Relaxed structures from a DFT study of SiN adsorbed on Al-terminated Al3Ta(110)

They can include metastable forms and reference structures, such as a clean host or a free molecule. Learned potentials proposed many of the starting structures, and made any amorphous part.

A slab (Al66NSiTa18), relaxed in rev-vdW-DF2 with the first 48 atoms held:
86
Lattice="10.8783 0 0 -2.7196 12.8247 0 0 0 22.5" pbc="T T F"
Al 1.36 2.138 6
Al 4.079 2.138 6
Al 6.799 2.138 6
Al 9.518 2.138 6
Al -1.36 6.412 6
Al 1.36 6.412 6
Al 4.079 6.412 6
Al 6.799 6.412 6
Al -1.36 10.687 6
Al 1.36 10.687 6
Al 4.079 10.687 6
Al 6.799 10.687 6
Al 0 0 7.36
Ta 2.72 0 7.36
Al 5.439 0 7.36
Ta 8.159 0 7.36
Ta 0 4.275 7.36
Al 2.72 4.275 7.36
Ta 5.439 4.275 7.36
Al 8.159 4.275 7.36
Al 0 8.55 7.36
Ta 2.72 8.55 7.36
Al 5.439 8.55 7.36
Ta 8.159 8.55 7.36
Al 1.36 2.138 8.72
Al 4.079 2.138 8.72
Al 6.799 2.138 8.72
Al 9.518 2.138 8.72
Al -1.36 6.412 8.72
Al 1.36 6.412 8.72
Al 4.079 6.412 8.72
Al 6.799 6.412 8.72
Al -1.36 10.687 8.72
Al 1.36 10.687 8.72
Al 4.079 10.687 8.72
Al 6.799 10.687 8.72
Ta 0 0 10.079
Al 2.72 0 10.079
Ta 5.439 0 10.079
Al 8.159 0 10.079
Al 0 4.275 10.079
Ta 2.72 4.275 10.079
Al 5.439 4.275 10.079
Ta 8.159 4.275 10.079
Ta 0 8.55 10.079
Al 2.72 8.55 10.079
Ta 5.439 8.55 10.079
Al 8.159 8.55 10.079
Al 1.364 2.135 11.412
Al 4.084 2.144 11.438
Al 6.793 2.145 11.436
Al 9.512 2.134 11.413
Al -1.361 6.42 11.401
Al 1.36 6.419 11.402
Al 4.079 6.402 11.446
Al 6.798 6.4 11.445
Al -1.359 10.688 11.419
Al 1.358 10.692 11.417
Al 4.078 10.682 11.418
Al 6.798 10.68 11.417
Ta 2.722 0.01 12.802
Ta -0.002 4.295 12.76
Ta 5.438 4.263 12.769
Ta 2.711 8.544 12.798
Ta 8.164 8.537 12.791
Ta 5.432 12.822 12.805
Al 2.691 4.269 12.919
Al 8.183 4.266 12.921
Al 5.437 0.022 12.991
Al 10.876 -0.001 13.013
Al -0.003 8.561 12.999
Al 5.438 8.481 13.058
Al -1.339 6.411 14.043
Al 1.334 6.412 14.044
Al 1.33 2.163 14.058
Al 3.981 2.168 14.117
Al 6.892 2.168 14.116
Al 9.543 2.162 14.058
Al -1.363 10.685 14.058
Al 1.359 10.683 14.065
Al 4.078 10.677 14.062
Al 6.795 10.677 14.055
Al 4.002 6.366 14.166
Al 6.875 6.367 14.162
N 5.436 3.152 14.822
Si 5.443 4.79 15.564

A slab (Al66NSiTa18), relaxed in rev-vdW-DF2 with the first 48 atoms held:
86
Lattice="10.8783 0 0 -2.7196 12.8247 0 0 0 22.5" pbc="T T F"
Al 1.36 2.138 6
Al 4.079 2.138 6
Al 6.799 2.138 6
Al 9.518 2.138 6
Al -1.36 6.412 6
Al 1.36 6.412 6
Al 4.079 6.412 6
Al 6.799 6.412 6
Al -1.36 10.687 6
Al 1.36 10.687 6
Al 4.079 10.687 6
Al 6.799 10.687 6
Al 0 0 7.36
Ta 2.72 0 7.36
Al 5.439 0 7.36
Ta 8.159 0 7.36
Ta 0 4.275 7.36
Al 2.72 4.275 7.36
Ta 5.439 4.275 7.36
Al 8.159 4.275 7.36
Al 0 8.55 7.36
Ta 2.72 8.55 7.36
Al 5.439 8.55 7.36
Ta 8.159 8.55 7.36
Al 1.36 2.138 8.72
Al 4.079 2.138 8.72
Al 6.799 2.138 8.72
Al 9.518 2.138 8.72
Al -1.36 6.412 8.72
Al 1.36 6.412 8.72
Al 4.079 6.412 8.72
Al 6.799 6.412 8.72
Al -1.36 10.687 8.72
Al 1.36 10.687 8.72
Al 4.079 10.687 8.72
Al 6.799 10.687 8.72
Ta 0 0 10.079
Al 2.72 0 10.079
Ta 5.439 0 10.079
Al 8.159 0 10.079
Al 0 4.275 10.079
Ta 2.72 4.275 10.079
Al 5.439 4.275 10.079
Ta 8.159 4.275 10.079
Ta 0 8.55 10.079
Al 2.72 8.55 10.079
Ta 5.439 8.55 10.079
Al 8.159 8.55 10.079
Al 1.355 2.143 11.423
Al 4.079 2.138 11.415
Al 6.809 2.139 11.422
Al 9.527 2.14 11.45
Al 1.361 6.4 11.433
Al 4.081 6.419 11.399
Al 6.796 6.417 11.409
Al 9.517 6.408 11.408
Al -1.358 10.68 11.407
Al 1.368 10.677 11.409
Al 4.082 10.688 11.418
Al 6.794 10.682 11.41
Ta 8.168 0.001 12.797
Ta 0.002 4.245 12.82
Ta 5.438 4.298 12.77
Ta 2.721 8.533 12.793
Ta 8.156 8.558 12.788
Ta 0.014 12.803 12.769
Al 2.754 4.235 12.927
Al 8.149 12.773 12.922
Al 8.138 4.282 12.999
Al -0.006 8.559 12.999
Al 5.439 8.55 13
Al 2.734 12.815 13.008
Al 4.082 6.406 14.038
Al 9.492 6.435 14.043
Al 1.488 1.918 14.085
Al 4.112 2.148 14.08
Al 9.421 2.14 14.142
Al 6.779 2.165 14.071
Al 1.33 6.444 14.113
Al 6.799 6.419 14.05
Al -1.346 10.678 14.058
Al 1.366 10.68 14.054
Al 4.079 10.677 14.056
Al 6.791 10.684 14.064
N 0.073 2.988 14.799
Si 1.359 4.109 15.308
